Relaxed surfaces of Ba2B2O5 (P21/c)

Miller indices refer to the conventional cell with roughly a = 4.3 Å, b = 6.5 Å, c = 20.3 Å, beta = 89.4°. A slab's termination, or an adsorbate's site, needn't be the most stable one. Unless it was free, the lattice is the bulk crystal's, which may come from another functional.

A (12-2) slab (40 B, 40 Ba and 100 O atoms), relaxed in r2SCAN with the first 60 atoms held:
180
Lattice="10.7615 0 0 4.2791 21.0315 0 0 0 28.1214" pbc="T T F"
B 10.586 18.864 11.786
B 8.533 8.375 11.893
Ba 5.64 17.582 11.889
Ba 9.842 12.66 11.975
B 7.493 2.952 12.113
O 12.253 8.785 12.323
O 7.948 1.691 12.353
O 8.21 4.061 12.42
O 7.718 14.631 12.45
O 11.729 19.274 12.4
O 8.387 9.671 12.489
O 8.989 7.317 12.609
O 3.535 16.256 12.975
O 4.805 8.942 13.134
O 4.137 13.901 13.095
O 0.297 0.85 13.231
O 11.556 4.299 13.184
O 4.314 19.512 13.164
O 11.032 14.787 13.261
B 5.03 20.621 13.471
Ba 2.682 10.912 13.609
Ba 6.884 5.991 13.695
B 3.99 15.197 13.691
Ba 9.064 16.519 13.744
Ba 6.041 0.433 13.753
B 1.938 4.708 13.798
B 8.55 10.191 13.813
O 8.372 11.537 13.914
O 2.257 6.005 14.035
O 6.364 20.563 13.989
O 2.84 3.645 14.133
O 6.947 18.203 14.086
O 11.594 12.671 14.207
B 11.416 14.017 14.308
B 7.266 19.5 14.323
Ba 9.646 2.744 14.368
Ba 10.902 7.689 14.377
B 5.214 9.011 14.431
Ba 13.081 18.217 14.427
Ba 6.522 13.296 14.513
B 4.174 3.587 14.651
O 4.628 2.326 14.89
O 8.933 9.421 14.861
O 8.41 19.909 14.937
O 4.89 4.696 14.957
O 5.067 10.307 15.027
O 4.399 15.266 14.987
O 5.669 7.953 15.147
O 10.977 16.891 15.512
O 11.579 14.537 15.632
O 8.236 4.934 15.721
O 12.247 9.577 15.671
O 11.756 20.147 15.702
O 7.739 1.485 15.769
O 7.713 15.423 15.798
B 8.193 0.224 16.008
Ba 10.124 11.548 16.146
Ba 3.565 6.627 16.232
B 11.432 15.833 16.228
B 9.38 5.344 16.335
Ba 11.685 5.316 7.97
O 4.843 7.391 8.108
O 10.991 7.746 8.181
O 10.872 12.339 8.399
Ba 9.603 10.239 8.503
O 5.865 12.902 8.648
O 11.057 18.408 8.579
O 9.302 4.92 8.746
O 7.323 3.615 8.838
Ba 5.04 15.233 8.762
B 8.667 3.701 8.909
B 4.437 8.303 8.87
B 11.924 19.357 8.908
Ba 6.1 20.27 8.883
O 9.883 14.533 8.963
B 10.767 13.524 9.129
O 13.752 16.725 9.067
O 13.367 19.12 9.053
O 9.424 2.545 9.243
B 14.184 17.988 9.155
O 11.651 20.658 9.24
Ba 7 6.199 9.268
O 7.585 11.351 9.317
Ba 9.195 16.891 9.264
B 11.59 7.846 9.391
B 6.895 12.533 9.409
O 4.764 18.277 9.447
Ba 2.569 11.938 9.525
Ba 5.945 1.514 9.573
B 10.789 2.417 9.592
O 4.094 9.151 9.741
O 0.507 1.151 9.802
O 0.818 3.509 9.795
O 1.426 6.766 10.003
O 11.551 9.112 10.011
O 11.656 13.609 10.221
O 6.917 15.629 10.417
O 3.706 0.25 10.474
O 7.646 18.93 10.485
O 8.05 8.261 10.619
O 7.227 13.215 10.655
O 3.775 14.175 10.707
O 4.086 3.778 10.793
B 8.4 20.009 10.827
Ba 12.384 15.838 11.087
Ba 13.551 20.863 11.145
B 7.268 14.538 11.161
B 5.267 4.162 11.288
Ba 10.195 5.378 11.303
B 11.859 9.596 11.318
Ba 6.137 10.395 11.258
O 5.696 5.464 11.378
O 11.788 10.936 11.439
O 9.633 19.936 11.52
O 10.239 17.574 11.574
O 6.127 3.068 11.724
O 4.175 12.031 11.696
Ba 2.267 2.196 11.767
Ba 3.383 7.004 11.813
B 4.047 13.393 11.766
Ba 5.821 17.204 16.309
O 9.56 0.109 16.397
Ba 2.658 0.981 16.355
B 5.157 10.815 16.356
O 5.029 12.177 16.426
O 9.726 6.634 16.547
O 10.333 4.272 16.602
O 8.178 13.272 16.682
O 14.269 18.744 16.743
B 8.107 14.612 16.803
Ba 9.77 18.83 16.819
B 14.699 20.046 16.834
Ba 3.067 13.813 16.863
Ba 6.414 3.345 16.977
Ba 7.582 8.37 17.035
B 12.698 9.67 16.96
B 11.566 4.199 17.294
O 5.118 20.43 17.328
O 5.429 10.033 17.415
O 12.739 10.993 17.466
O 11.915 15.947 17.502
O 1.219 2.926 17.648
O 1.558 5.278 17.637
O 2.287 8.579 17.704
O 8.31 10.599 17.901
O 8.415 15.096 18.11
O 7.778 17.442 18.118
O 4.418 2.025 18.319
O 8.386 20.699 18.327
O 5.11 15.057 18.38
B 4.897 0.76 18.53
Ba 9.741 1.662 18.549
Ba 6.635 12.27 18.596
O 4.44 5.931 18.674
B 13.07 11.675 18.712
B 8.375 16.362 18.73
O 12.38 12.857 18.805
O 6.262 0.632 18.878
O 8.314 3.55 18.882
Ba 10.771 7.317 18.857
Ba 12.966 18.009 18.854
B 5.782 6.22 18.966
B 9.199 10.684 18.993
O 6.598 5.088 19.068
O 6.214 7.483 19.054
Ba 3.104 3.938 19.239
B 8.041 4.851 19.213
O 10.082 9.675 19.158
B 11.299 20.507 19.212
B 4.767 15.905 19.251
O 12.642 20.593 19.283
Ba 4.164 8.975 19.359
O 10.664 19.288 19.375
O 8.909 5.8 19.542
O 3.34 11.306 19.474
Ba 10.363 13.969 19.619
O 9.094 11.869 19.722
O 8.975 16.462 19.94
O 4.361 16.817 20.013
Ba 8.281 18.892 20.151
